Relaxed structures: P63/mmc K3Sb(10-10) on Fm-3m RbH(110)

2 cells of K3Sb(10-10) on 5 of RbH(110), with [1-210] along [001]; the film is strained by −1.1% and −1.5% in the plane and +0.8% along its normal. The learned potential PET-MAD placed the film on the substrate, for up to three pairs of terminations. DFT then relaxed up to 6 Å on each side of the interface, with the rest of the substrate held and the rest of the film rigid, and the same atoms of each slab alone.

The interface (45 H, 60 K, 45 Rb and 20 Sb atoms), relaxed in r2SCAN+rVV10:
170
Lattice="0 5.9607 0 -21.0742 0 0 0 0 60.48" pbc="T T F"
Rb -16.861 5.96 7.904
Rb -12.646 5.96 7.904
Rb -8.431 5.96 7.904
Rb -4.216 5.96 7.904
Rb -0.002 5.96 7.904
H -21.071 2.979 8.078
H -16.856 2.979 8.078
H -12.642 2.979 8.078
H -8.427 2.979 8.078
H -4.212 2.979 8.078
H -18.974 5.958 9.883
H -14.759 5.958 9.883
H -10.544 5.958 9.883
H -6.33 5.958 9.883
H -2.115 5.958 9.883
Rb -18.958 2.987 9.998
Rb -14.743 2.987 9.998
Rb -10.528 2.987 9.998
Rb -6.313 2.987 9.998
Rb -2.099 2.987 9.998
Rb -16.875 5.96 12.078
Rb -12.66 5.96 12.078
Rb -8.446 5.96 12.078
Rb -4.231 5.96 12.078
Rb -0.016 5.96 12.078
H -16.86 2.976 12.152
H -12.645 2.976 12.152
H -8.43 2.976 12.152
H -4.215 2.976 12.152
H -0.001 2.976 12.152
H -18.967 0 14.194
H -14.752 0 14.194
H -10.537 0 14.194
H -6.322 0 14.194
H -2.107 0 14.194
Rb -18.967 2.98 14.194
Rb -14.752 2.98 14.194
Rb -10.537 2.98 14.194
Rb -6.322 2.98 14.194
Rb -2.107 2.98 14.194
Rb -16.859 0 16.301
Rb -12.645 0 16.301
Rb -8.43 0 16.301
Rb -4.215 0 16.301
Rb 0 0 16.301
H -16.859 2.98 16.301
H -12.645 2.98 16.301
H -8.43 2.98 16.301
H -4.215 2.98 16.301
H 0 2.98 16.301
H -18.967 0 18.409
H -14.752 0 18.409
H -10.537 0 18.409
H -6.322 0 18.409
H -2.107 0 18.409
Rb -18.967 2.98 18.409
Rb -14.752 2.98 18.409
Rb -10.537 2.98 18.409
Rb -6.322 2.98 18.409
Rb -2.107 2.98 18.409
Rb -21.043 0.088 20.503
Rb -16.891 0.087 20.506
H -12.564 2.918 20.467
H -8.431 2.912 20.519
H -4.297 2.922 20.464
H -21.03 3.072 20.495
H -16.903 3.071 20.494
Rb -12.58 5.905 20.508
Rb -8.432 5.886 20.523
Rb -4.28 5.909 20.508
Rb -14.697 3.127 22.409
Rb -2.162 3.133 22.404
H -14.717 0.152 22.578
H -2.144 0.159 22.572
Rb -10.456 2.787 22.616
Rb -6.402 2.8 22.608
H -10.403 5.753 22.683
H -6.46 5.765 22.68
H -18.969 0.212 22.776
Rb -18.969 3.19 22.769
H -4.272 3.295 24.344
H -12.584 3.28 24.357
Rb -16.688 0.264 24.63
Rb -12.524 0.297 24.574
Rb -4.34 0.312 24.569
Rb -0.178 0.262 24.619
H -16.599 3.238 24.564
H -0.267 3.235 24.564
Rb -8.434 4.994 25.073
H -8.447 1.952 25.267
K -14.404 3.608 26.27
K -2.47 3.613 26.267
K -6.656 1.536 27.676
K -10.251 1.563 27.659
Sb -13.824 0.814 28.083
Sb -3.071 0.821 28.084
K -20.745 1.17 28.381
K -17.218 1.17 28.378
Sb -8.444 4.348 29.347
K -4.962 4.191 29.535
K -11.923 4.208 29.562
Sb -18.983 4.144 29.79
K -15.428 4.075 29.924
K -1.464 4.081 29.932
K -8.45 1.281 31.275
K -13.545 1.149 31.522
K -3.368 1.148 31.522
K -18.982 1.162 31.611
K -20.735 4.148 33.274
K -10.198 4.148 33.274
K -17.226 4.158 33.272
Sb -13.711 4.152 33.292
K -6.689 4.158 33.272
Sb -3.174 4.152 33.292
Sb -18.98 1.174 35.011
K -15.468 1.169 35.031
K -11.957 1.175 35.031
Sb -8.443 1.174 35.011
K -4.931 1.169 35.031
K -1.42 1.175 35.031
K -18.988 4.154 36.779
K -13.714 4.15 36.787
K -8.451 4.154 36.779
K -3.177 4.15 36.787
K -20.735 1.168 38.538
K -17.226 1.178 38.536
K -10.198 1.168 38.538
K -6.689 1.178 38.536
Sb -13.711 1.172 38.556
Sb -3.174 1.172 38.556
K -15.468 4.149 40.294
K -4.931 4.149 40.294
Sb -18.98 4.155 40.275
K -11.957 4.155 40.295
Sb -8.443 4.155 40.275
K -1.42 4.155 40.295
K -18.988 1.174 42.043
K -8.451 1.174 42.043
K -13.714 1.17 42.051
K -3.177 1.17 42.051
K -20.735 4.148 43.801
K -10.198 4.148 43.801
K -17.226 4.158 43.799
Sb -13.711 4.152 43.819
K -6.689 4.158 43.799
Sb -3.174 4.152 43.819
Sb -18.98 1.174 45.538
Sb -8.443 1.174 45.538
K -15.468 1.169 45.558
K -11.957 1.175 45.559
K -4.931 1.169 45.558
K -1.42 1.175 45.559
K -18.986 4.155 47.249
K -8.449 4.155 47.249
K -13.714 4.149 47.388
K -3.176 4.149 47.388
K -20.738 1.173 49.043
K -17.226 1.177 49.028
K -10.201 1.173 49.043
K -6.689 1.177 49.028
Sb -13.715 1.173 49.241
Sb -3.178 1.173 49.241
Sb -18.98 4.162 50.712
Sb -8.443 4.162 50.712
K -15.524 4.158 50.838
K -11.904 4.157 50.839
K -4.987 4.158 50.838
K -1.367 4.157 50.839
K -18.949 1.184 52.564
K -8.412 1.184 52.564

The strained slab of P63/mmc K3Sb(10-10) alone (60 K and 20 Sb atoms), relaxed in r2SCAN+rVV10:
80
Lattice="0 5.9607 0 -21.0742 0 0 0 0 40.32" pbc="T T F"
K -13.679 4.12 7.012
K -3.142 4.12 7.012
K -20.786 1.131 8.736
K -17.165 1.135 8.736
K -10.249 1.131 8.736
K -6.628 1.135 8.736
Sb -13.705 1.137 8.864
Sb -3.168 1.137 8.864
Sb -18.978 4.111 10.333
Sb -8.441 4.111 10.333
K -15.466 4.109 10.535
K -11.953 4.112 10.546
K -4.929 4.109 10.535
K -1.416 4.112 10.546
K -18.986 1.126 12.186
K -8.448 1.126 12.186
K -13.725 1.129 12.326
K -3.188 1.129 12.326
K -20.734 4.105 14.018
K -17.225 4.115 14.016
Sb -13.71 4.109 14.036
K -10.197 4.105 14.018
K -6.688 4.115 14.016
Sb -3.173 4.109 14.036
Sb -18.979 1.131 15.755
K -15.466 1.126 15.774
K -11.956 1.132 15.775
Sb -8.441 1.131 15.755
K -4.929 1.126 15.774
K -1.419 1.132 15.775
K -18.987 4.112 17.523
K -13.713 4.107 17.531
K -8.449 4.112 17.523
K -3.176 4.107 17.531
K -20.734 1.125 19.281
K -17.225 1.135 19.279
Sb -13.71 1.129 19.299
K -10.197 1.125 19.281
K -6.688 1.135 19.279
Sb -3.173 1.129 19.299
Sb -18.979 4.112 21.018
K -15.466 4.107 21.038
K -11.956 4.112 21.039
Sb -8.441 4.112 21.018
K -4.929 4.107 21.038
K -1.419 4.112 21.039
K -18.987 1.131 22.787
K -13.713 1.127 22.795
K -8.449 1.131 22.787
K -3.176 1.127 22.795
K -20.734 4.105 24.545
K -17.225 4.115 24.543
K -10.197 4.105 24.545
K -6.688 4.115 24.543
Sb -13.71 4.109 24.563
Sb -3.173 4.109 24.563
Sb -18.979 1.131 26.282
K -15.466 1.126 26.301
K -11.956 1.132 26.302
Sb -8.441 1.131 26.282
K -4.929 1.126 26.301
K -1.419 1.132 26.302
K -18.985 4.112 27.992
K -8.448 4.112 27.992
K -13.712 4.106 28.131
K -3.175 4.106 28.131
K -20.737 1.13 29.786
K -17.225 1.134 29.771
K -10.2 1.13 29.786
K -6.688 1.134 29.771
Sb -13.714 1.13 29.985
Sb -3.177 1.13 29.985
Sb -18.979 4.12 31.456
Sb -8.441 4.12 31.456
K -15.522 4.115 31.581
K -11.903 4.114 31.583
K -4.985 4.115 31.581
K -1.366 4.114 31.583
K -18.948 1.141 33.308
K -8.411 1.141 33.308
